Relaxed structures: P4mm PbTiO3(100) on Cmcm Sr3Sn2O7(100)

2 cells of PbTiO3(100) on 1 of Sr3Sn2O7(100), with [01-1] along [001]; the film is strained by +4.5% and −1.7% in the plane and −1.0% along its normal. The learned potential PET-MAD placed the film on the substrate, for up to three pairs of terminations. DFT then relaxed up to 6 Å on each side of the interface, with the rest of the substrate held and the rest of the film rigid, and the same atoms of each slab alone.

The interface (58 O, 10 Pb, 8 Sn, 12 Sr and 10 Ti atoms), relaxed in r2SCAN+rVV10:
98
Lattice="5.7091 0 0 0 5.7909 0 0 0 51.2" pbc="T T F"
O 1.438 1.78 6.869
O 4.27 4.007 6.869
Sr 4.271 1.554 7.09
Sr 1.43 4.234 7.091
O 5.701 0.005 8.613
O 2.845 5.782 8.627
Sn 1.426 1.437 8.868
Sn 4.282 4.35 8.868
O 0.005 2.9 9.178
O 2.86 2.887 9.186
O 1.421 1.052 10.888
Sr 4.281 1.466 10.898
Sr 1.431 4.325 10.897
O 4.282 4.738 10.887
O 0 2.896 12.608
O 2.854 2.896 12.608
Sn 1.427 1.442 12.904
Sn 4.282 4.349 12.904
O 0 0 13.146
O 2.854 0 13.146
Sr 4.282 1.51 14.719
Sr 1.427 4.281 14.719
O 1.427 1.758 14.93
O 4.282 4.033 14.93
O 4.282 1.137 17.102
O 1.427 4.654 17.102
Sr 1.427 1.386 17.313
Sr 4.282 4.405 17.313
O 0 2.896 18.886
O 2.854 2.896 18.886
Sn 4.282 1.453 19.128
Sn 1.427 4.338 19.128
O 0 0 19.424
O 2.854 0 19.424
O 4.244 1.814 21.146
O 1.36 3.977 21.145
Sr 1.479 1.436 21.166
Sr 4.342 4.353 21.165
O 3.035 5.583 22.943
O 0.177 0.205 22.966
Sn 1.402 4.331 23.149
Sn 4.253 1.465 23.155
O 2.595 2.66 23.356
O 5.456 3.119 23.402
O 4.261 1.183 25.181
Sr 1.321 1.495 25.2
Sr 4.195 4.423 25.219
O 1.441 4.54 25.17
O 2.829 2.829 26.942
Ti 4.217 1.633 27.048
O 5.645 2.824 26.952
Ti 1.374 4.548 27.075
O 5.67 5.708 27.127
O 2.791 5.737 27.16
O 4.26 1.366 28.994
Pb 1.333 1.786 29.015
O 1.388 4.159 29.003
Pb 4.211 4.718 28.999
Ti 4.216 1.671 30.914
O 2.809 2.809 30.926
O 5.679 2.807 30.938
Ti 1.367 4.55 30.911
O 2.818 5.707 30.899
O 5.676 5.708 30.892
O 4.274 1.308 32.838
Pb 1.299 1.811 32.837
O 1.42 4.204 32.838
Pb 4.154 4.706 32.837
Ti 4.212 1.666 34.763
O 2.815 2.786 34.766
O 5.689 2.797 34.765
Ti 1.358 4.561 34.763
O 2.834 5.693 34.765
O 5.669 5.682 34.766
O 4.274 1.308 36.694
Pb 1.299 1.811 36.694
O 1.42 4.204 36.694
Pb 4.154 4.706 36.694
Ti 4.212 1.666 38.62
O 2.815 2.786 38.623
O 5.689 2.797 38.622
Ti 1.358 4.561 38.62
O 2.834 5.693 38.622
O 5.669 5.682 38.623
O 4.252 1.296 40.529
Pb 1.35 1.824 40.5
O 1.397 4.192 40.529
Pb 4.204 4.719 40.5
Ti 4.227 1.652 42.517
O 0.004 2.778 42.491
O 2.768 2.777 42.494
Ti 1.373 4.547 42.517
O 2.859 5.673 42.491
O 5.623 5.672 42.494
O 4.246 1.306 44.338
Pb 1.365 1.964 44.278
O 1.391 4.202 44.338
Pb 4.22 4.86 44.278

The strained slab of P4mm PbTiO3(100) alone (30 O, 10 Pb and 10 Ti atoms), relaxed in r2SCAN+rVV10:
50
Lattice="5.7091 0 0 0 5.7909 0 0 0 30.72" pbc="T T F"
O 2.828 2.784 6.727
O 5.641 2.779 6.735
O 2.795 5.68 6.729
O 5.692 5.675 6.732
Ti 4.229 1.636 6.852
Ti 1.389 4.531 6.852
Pb 1.367 1.713 8.492
Pb 4.238 4.607 8.486
O 4.238 1.329 8.642
O 1.391 4.225 8.642
Ti 4.223 1.667 10.606
O 2.825 2.806 10.569
O 5.666 2.801 10.58
Ti 1.373 4.564 10.606
O 2.811 5.701 10.586
O 5.681 5.7 10.565
O 4.276 1.298 12.496
Pb 1.302 1.801 12.495
O 1.422 4.193 12.496
Pb 4.156 4.696 12.495
Ti 4.214 1.656 14.421
O 2.817 2.776 14.425
O 5.691 2.787 14.424
Ti 1.36 4.551 14.421
O 2.837 5.683 14.424
O 5.671 5.672 14.425
O 4.276 1.298 16.352
Pb 1.302 1.801 16.352
O 1.422 4.193 16.352
Pb 4.156 4.696 16.352
Ti 4.214 1.656 18.278
O 2.817 2.776 18.281
O 5.691 2.787 18.28
Ti 1.36 4.551 18.278
O 2.837 5.683 18.28
O 5.671 5.672 18.281
O 4.254 1.286 20.187
Pb 1.352 1.814 20.159
O 1.399 4.182 20.187
Pb 4.206 4.709 20.159
O 0.007 2.768 22.149
O 2.861 5.663 22.149
Ti 4.229 1.642 22.175
O 2.77 2.767 22.152
Ti 1.375 4.537 22.175
O 5.625 5.662 22.152
Pb 1.367 1.954 23.936
Pb 4.222 4.85 23.936
O 4.248 1.296 23.996
O 1.393 4.192 23.996
